Relaxed structures: R-3m CdCl2(0001) on R-3m Bi2GeTe4(0001)

4 cells of CdCl2(0001) on 3 of Bi2GeTe4(0001), with [11-20] along [10-10]; the film is strained by −2.3% and −2.3% in the plane and +2.5% along its normal. The learned potential PET-MAD placed the film on the substrate, for up to three pairs of terminations. DFT then relaxed up to 6 Å on each side of the interface, with the rest of the substrate held and the rest of the film rigid, and the same atoms of each slab alone.

The interface (12 Bi, 16 Cd, 32 Cl, 6 Ge and 24 Te atoms), relaxed in r2SCAN+rVV10:
90
Lattice="0 7.5043 0 -6.4989 -3.7521 0 0 0 64" pbc="T T F"
Te -4.33 -2.5 7.361
Te -6.496 1.252 7.361
Te -2.163 1.252 7.361
Bi -4.327 0.001 9.104
Bi -6.493 3.754 9.104
Bi -2.161 3.754 9.104
Te -6.497 -1.249 11.211
Te -2.164 -1.249 11.211
Te -4.331 2.503 11.211
Ge -4.333 -2.501 12.848
Ge -2.166 1.251 12.848
Ge 0 5.003 12.848
Te -4.333 0 14.495
Te 0 0 14.495
Te -2.166 3.752 14.495
Bi -2.166 -1.251 16.588
Bi -4.333 2.501 16.588
Bi 0 2.501 16.588
Te -4.333 -2.501 18.334
Te -2.166 1.251 18.334
Te 0 5.003 18.334
Te -4.333 0 21.455
Te 0 0 21.455
Te -2.166 3.752 21.455
Bi -2.166 -1.251 23.201
Bi -4.333 2.501 23.201
Bi 0 2.501 23.201
Te -4.333 -2.501 25.294
Te -2.166 1.251 25.294
Te 0 5.003 25.294
Ge -4.333 0 26.941
Ge 0 0 26.941
Ge -2.166 3.752 26.941
Te -2.175 -1.246 28.584
Te -4.323 2.509 28.583
Te 0 2.494 28.586
Bi -4.335 -2.5 30.684
Bi -2.166 1.249 30.682
Bi -6.496 1.255 30.658
Te -4.356 0.011 32.409
Te -2.142 3.765 32.398
Te -0.003 7.485 32.413
Cl -6.334 1.474 35.837
Cl -6.324 -2.241 35.858
Cl -3.061 -0.409 35.869
Cl -3.118 3.347 35.882
Cd -0.902 -0.392 37.322
Cd -4.174 1.466 37.34
Cd -0.927 3.364 37.33
Cd -4.169 -2.268 37.359
Cl -5.256 -0.391 38.824
Cl -1.998 1.479 38.811
Cl -5.26 3.352 38.823
Cl -1.993 5.234 38.818
Cl -4.168 -2.272 41.801
Cl -0.919 -0.396 41.801
Cl -4.168 1.48 41.801
Cl -0.919 3.356 41.801
Cd -5.252 -0.397 43.287
Cd -2.003 1.479 43.287
Cd -5.252 3.355 43.287
Cd -2.003 5.231 43.287
Cl -6.336 -2.273 44.772
Cl -3.087 -0.397 44.772
Cl -6.336 1.479 44.772
Cl -3.087 3.355 44.772
Cl -5.251 -0.396 47.739
Cl -2.002 1.48 47.739
Cl -5.251 3.356 47.739
Cl -2.002 5.232 47.739
Cd -6.336 -2.273 49.225
Cd -3.086 -0.397 49.225
Cd -6.336 1.479 49.225
Cd -3.086 3.355 49.225
Cl -4.17 -2.273 50.711
Cl -0.92 -0.397 50.711
Cl -4.17 1.479 50.711
Cl -0.92 3.355 50.711
Cl -6.336 -2.274 53.686
Cl -3.087 -0.398 53.686
Cl -6.336 1.478 53.686
Cl -3.087 3.354 53.686
Cd -4.172 -2.276 55.167
Cd -0.922 -0.4 55.167
Cd -4.172 1.476 55.167
Cd -0.922 3.352 55.167
Cl -5.256 -0.401 56.654
Cl -2.007 1.475 56.654
Cl -5.256 3.351 56.654
Cl -2.007 5.227 56.654

The strained slab of R-3m CdCl2(0001) alone (16 Cd and 32 Cl atoms), relaxed in r2SCAN+rVV10:
48
Lattice="0 7.5043 0 -6.4989 -3.7521 0 0 0 34.56" pbc="T T F"
Cl -6.335 -2.27 6.871
Cl -3.084 -0.395 6.872
Cl -6.334 1.482 6.871
Cl -3.084 3.358 6.87
Cd -4.168 -2.271 8.36
Cd -0.918 -0.395 8.362
Cd -4.167 1.481 8.359
Cd -0.918 3.358 8.359
Cl -5.252 -0.396 9.841
Cl -2.001 1.482 9.842
Cl -5.251 3.356 9.841
Cl -2.001 5.232 9.841
Cl -4.165 -2.271 12.837
Cl -0.915 -0.395 12.837
Cl -4.165 1.482 12.837
Cl -0.915 3.358 12.837
Cd -5.249 -0.395 14.323
Cd -2 1.481 14.323
Cd -5.249 3.357 14.323
Cd -2 5.233 14.323
Cl -6.333 -2.271 15.808
Cl -3.084 -0.395 15.808
Cl -6.333 1.481 15.808
Cl -3.084 3.357 15.808
Cl -5.248 -0.395 18.775
Cl -1.999 1.482 18.775
Cl -5.248 3.358 18.775
Cl -1.999 5.234 18.775
Cd -6.333 -2.271 20.261
Cd -3.083 -0.395 20.261
Cd -6.333 1.481 20.261
Cd -3.083 3.357 20.261
Cl -4.167 -2.271 21.746
Cl -0.917 -0.395 21.746
Cl -4.167 1.481 21.746
Cl -0.917 3.357 21.746
Cl -6.333 -2.272 24.722
Cl -3.083 -0.396 24.722
Cl -6.333 1.48 24.722
Cl -3.083 3.356 24.722
Cd -4.168 -2.274 26.203
Cd -0.919 -0.398 26.203
Cd -4.168 1.478 26.203
Cd -0.919 3.354 26.203
Cl -5.253 -0.399 27.69
Cl -2.004 1.477 27.69
Cl -5.253 3.353 27.69
Cl -2.004 5.229 27.69
